Relaxed structures: P63/mmc Ta2AlC(0001) on F-43m CdS(111)A

7 cells of Ta2AlC(0001) on 4 of CdS(111)A, with [41-50] along [10-1]; the film is strained by +2.1% and +2.1% in the plane and −1.5% along its normal. The learned potential PET-MAD placed the film on the substrate, for up to three pairs of terminations. DFT then relaxed up to 6 Å on each side of the interface, with the rest of the substrate held and the rest of the film rigid, and the same atoms of each slab alone.

The interface (14 Al, 14 C, 28 Cd, 28 S and 28 Ta atoms), relaxed in r2SCAN+rVV10:
112
Lattice="8.2902 0 0 -4.1451 7.1795 0 0 0 50.4" pbc="T T F"
Cd 2.061 1.176 7.667
S 2.071 5.981 8.484
S 4.052 2.338 8.633
S 0.082 2.338 8.654
S -2.072 6.07 8.662
Cd 6.21 3.574 9.285
Cd 2.069 3.78 9.59
Cd 0.167 7.077 9.596
Cd 3.975 7.074 9.601
S 6.218 3.588 11.896
S 2.072 3.595 12.098
S 0.005 7.177 12.102
S 4.141 7.179 12.106
Cd 2.072 1.197 12.881
Cd 6.218 1.197 12.881
Cd 0 4.786 12.881
Cd 4.145 4.786 12.881
S 2.072 1.197 15.419
S 6.218 1.197 15.419
S 0 4.786 15.419
S 4.145 4.786 15.419
Cd 0 2.393 16.265
Cd 4.145 2.393 16.265
Cd -2.073 5.983 16.265
Cd 2.072 5.983 16.265
S 0 2.393 18.804
S 4.145 2.393 18.804
S -2.073 5.983 18.804
S 2.072 5.983 18.804
Cd 0 0 19.65
Cd 4.145 0 19.65
Cd -2.073 3.59 19.65
Cd 2.072 3.59 19.65
S 0 0 22.188
S 4.145 0 22.188
S -2.073 3.59 22.188
S 2.072 3.59 22.188
Cd 2.072 1.197 23.034
Cd 6.218 1.197 23.034
Cd 0 4.786 23.034
Cd 4.145 4.786 23.034
S 1.87 1.162 25.523
S 0.003 4.814 25.493
S 6.072 1.256 25.61
S 4.162 4.751 25.653
Cd 2.074 6.009 26.124
Cd 3.896 2.328 26.382
Cd -0.127 2.5 26.544
Cd -2.042 5.953 26.615
Cd -1.455 3.863 28.831
Cd 0.637 1.721 29.007
Cd -1.213 6.91 29.005
S 5.995 0.819 29.635
S 3.624 2.818 29.578
S 1.188 4.893 29.613
S 4.262 5.96 29.642
Ta 4.207 1.153 31.332
Ta 1.835 3.203 31.317
Ta 4.808 4.222 31.311
Ta 2.438 6.265 31.296
Ta 1.239 0.094 31.402
Ta -1.154 2.145 31.399
Ta -0.508 5.201 31.402
C 3.048 4.521 32.519
C 7.765 0.457 32.558
C 2.428 1.472 32.563
C 5.385 2.487 32.554
C 0.058 3.527 32.575
C -2.303 5.573 32.567
C 0.643 6.593 32.553
Ta 1.277 4.885 33.747
Ta 5.988 0.758 33.756
Ta 0.664 1.832 33.764
Ta 3.624 2.834 33.751
Ta -1.732 3.857 33.764
Ta 4.197 5.907 33.751
Ta -1.117 6.941 33.766
Al 1.247 0.101 35.969
Al 4.208 1.127 35.969
Al -1.122 2.152 35.969
Al 1.839 3.178 35.969
Al 4.8 4.204 35.969
Al -0.53 5.229 35.969
Al 2.431 6.255 35.969
Ta 5.984 0.784 38.169
Ta 0.655 1.81 38.169
Ta 3.616 2.835 38.169
Ta -1.714 3.861 38.169
Ta 1.247 4.886 38.169
Ta 4.208 5.912 38.169
Ta -1.121 6.938 38.169
C 7.762 0.443 39.404
C 2.433 1.468 39.404
C 5.394 2.494 39.404
C 0.064 3.52 39.404
C 3.025 4.545 39.404
C -2.304 5.571 39.404
C 0.656 6.597 39.404
Ta 1.248 0.099 40.628
Ta 4.209 1.125 40.628
Ta -1.121 2.15 40.628
Ta 1.84 3.176 40.628
Ta 4.801 4.202 40.628
Ta -0.528 5.227 40.628
Ta 2.432 6.253 40.628
Al 5.994 0.788 42.822
Al 0.664 1.813 42.822
Al 3.625 2.839 42.822
Al -1.704 3.865 42.822
Al 1.256 4.89 42.822
Al 4.217 5.916 42.822
Al -1.112 6.941 42.822

The strained slab of P63/mmc Ta2AlC(0001) alone (14 Al, 14 C and 28 Ta atoms), relaxed in r2SCAN+rVV10:
56
Lattice="8.2902 0 0 -4.1451 7.1795 0 0 0 25.6" pbc="T T F"
Ta 1.218 0.109 7.086
Ta 4.179 1.135 7.086
Ta -1.15 2.161 7.086
Ta 1.81 3.186 7.086
Ta 4.771 4.212 7.086
Ta -0.558 5.238 7.086
Ta 2.402 6.263 7.086
C 7.743 0.45 8.243
C 2.413 1.476 8.243
C 5.374 2.501 8.243
C 0.045 3.527 8.243
C 3.005 4.552 8.243
C -2.324 5.578 8.243
C 0.637 6.604 8.243
Ta 5.977 0.788 9.49
Ta 0.648 1.814 9.49
Ta 3.609 2.839 9.49
Ta -1.721 3.865 9.49
Ta 1.24 4.891 9.49
Ta 4.201 5.916 9.49
Ta -1.129 6.942 9.49
Al 1.228 0.105 11.701
Al 4.189 1.131 11.701
Al -1.141 2.156 11.701
Al 1.82 3.182 11.701
Al 4.781 4.208 11.701
Al -0.548 5.233 11.701
Al 2.412 6.259 11.701
Ta 5.965 0.788 13.9
Ta 0.636 1.814 13.9
Ta 3.597 2.839 13.9
Ta -1.732 3.865 13.9
Ta 1.228 4.89 13.9
Ta 4.189 5.916 13.9
Ta -1.14 6.942 13.9
C 7.743 0.447 15.135
C 2.414 1.472 15.135
C 5.375 2.498 15.135
C 0.045 3.524 15.135
C 3.006 4.549 15.135
C -2.323 5.575 15.135
C 0.638 6.601 15.135
Ta 1.229 0.103 16.359
Ta 4.19 1.129 16.359
Ta -1.139 2.154 16.359
Ta 1.821 3.18 16.359
Ta 4.782 4.206 16.359
Ta -0.547 5.231 16.359
Ta 2.413 6.257 16.359
Al 5.975 0.792 18.553
Al 0.645 1.817 18.553
Al 3.606 2.843 18.553
Al -1.723 3.869 18.553
Al 1.237 4.894 18.553
Al 4.198 5.92 18.553
Al -1.131 6.945 18.553

The interface (14 Al, 14 C, 28 Cd, 28 S and 28 Ta atoms), relaxed in r2SCAN+rVV10:
112
Lattice="8.2902 0 0 -4.1451 7.1795 0 0 0 50.4" pbc="T T F"
S 4.142 2.344 7.334
S -2.031 6.013 7.337
S 2.023 6.007 7.335
Cd 4.143 0.003 8.288
Cd 2.458 3.814 8.33
Cd 5.827 3.816 8.324
Cd 4.139 6.735 8.326
S -0.002 0.014 10.817
S -2.066 3.585 10.817
S 2.059 3.585 10.82
S 4.142 0 10.853
Cd 2.086 1.189 11.659
Cd 6.199 1.188 11.658
Cd -0.005 4.804 11.659
Cd 4.142 4.788 11.677
S 2.072 1.197 14.2
S 6.218 1.197 14.2
S 0 4.786 14.2
S 4.145 4.786 14.2
Cd 0 2.393 15.047
Cd 4.145 2.393 15.047
Cd -2.073 5.983 15.047
Cd 2.072 5.983 15.047
S 0 2.393 17.585
S 4.145 2.393 17.585
S -2.073 5.983 17.585
S 2.072 5.983 17.585
Cd 0 0 18.431
Cd 4.145 0 18.431
Cd -2.073 3.59 18.431
Cd 2.072 3.59 18.431
S 0 0 20.969
S 4.145 0 20.969
S -2.073 3.59 20.969
S 2.072 3.59 20.969
Cd 2.072 1.197 21.816
Cd 6.218 1.197 21.816
Cd 0 4.786 21.816
Cd 4.145 4.786 21.816
S 2.072 1.197 24.354
S 6.218 1.197 24.354
S 0 4.786 24.354
S 4.145 4.786 24.354
Cd 2.076 6.005 25.126
Cd -0.026 2.383 25.197
Cd 4.169 2.381 25.187
Cd -2.065 5.98 25.285
S -0.193 2.335 27.73
S 4.363 2.452 27.698
S 2.108 5.974 27.674
S -1.959 6.139 27.828
Cd 2.049 3.493 27.88
Cd 4.373 0.025 28.914
Cd -1.988 3.83 28.932
Cd 4.094 7.003 28.916
S 2.149 1.798 29.972
Ta 2.245 6.564 31.541
Ta 1.005 0.42 31.631
Ta 3.997 1.456 31.597
Ta -1.356 2.494 31.576
Ta 1.649 3.528 31.608
Ta 4.621 4.574 31.562
Ta -0.721 5.489 31.555
C 2.816 0.08 32.736
C 5.796 1.097 32.758
C 0.432 2.15 32.764
C 3.402 3.179 32.76
C -1.937 4.188 32.777
C 1.004 5.262 32.777
C 3.961 6.214 32.797
Ta 7.529 0.771 34.001
Ta 2.206 1.809 34.009
Ta 5.16 2.822 33.986
Ta -0.161 3.861 33.997
Ta 2.782 4.88 33.995
Ta -2.534 5.906 33.991
Ta 0.423 6.941 33.988
Al 1.026 0.436 36.201
Al 3.987 1.461 36.201
Al -1.343 2.487 36.201
Al 1.618 3.513 36.201
Al 4.579 4.538 36.201
Al -0.75 5.564 36.201
Al 2.21 6.589 36.201
Ta 7.539 0.777 38.401
Ta 2.21 1.802 38.401
Ta 5.17 2.828 38.401
Ta -0.159 3.854 38.401
Ta 2.802 4.879 38.401
Ta -2.528 5.905 38.401
Ta 0.433 6.931 38.401
C 2.803 0.092 39.636
C 5.764 1.118 39.636
C 0.434 2.143 39.636
C 3.395 3.169 39.636
C -1.934 4.195 39.636
C 1.027 5.22 39.636
C 3.987 6.246 39.636
Ta 1.025 0.434 40.859
Ta 3.986 1.459 40.859
Ta -1.344 2.485 40.859
Ta 1.617 3.511 40.859
Ta 4.578 4.536 40.859
Ta -0.752 5.562 40.859
Ta 2.209 6.587 40.859
Al 7.547 0.771 43.053
Al 2.218 1.796 43.053
Al 5.178 2.822 43.053
Al -0.151 3.848 43.053
Al 2.81 4.873 43.053
Al -2.52 5.899 43.053
Al 0.441 6.925 43.053
